Relaxed crystal structures

Mn2FeTiO6 (P1), relaxed in r2SCAN+U:
{"group": "P1", "cell": {"a": 5.023, "b": 5.149, "c": 5.419, "alpha": 62.64, "beta": 89.86, "gamma": 61.81}, "sites": [["Mn", "1a", 0, 0, 0], ["Mn", "1a", 0.2187, 0.5596, 0.6402], ["Fe", "1a", 0.4989, 0.0053, 0.4876], ["Ti", "1a", 0.7094, 0.5837, 0.1045], ["O", "1a", 0.0923, 0.1383, 0.2675], ["O", "1a", 0.3042, 0.0688, 0.811], ["O", "1a", 0.4437, 0.4663, 0.3064], ["O", "1a", 0.6193, 0.5175, 0.7912], ["O", "1a", 0.7927, 0.8052, 0.28], ["O", "1a", 0.8985, 0.8198, 0.8061]]}

Ni2FeSbO6 (R-3), relaxed in r2SCAN+U:
{"group": "R-3", "cell": {"a": 5.133, "c": 27.726}, "sites": [["Ni", "6c", 0, 0, 0.1745], ["Ni", "6c", 0, 0, 0.3222], ["Fe", "6c", 0, 0, 0.0723], ["Sb", "6c", 0, 0, 0.4248], ["O", "18f", 0.6881, 0.9913, 0.1239], ["O", "18f", 0.6362, 0.6756, 0.043]]}
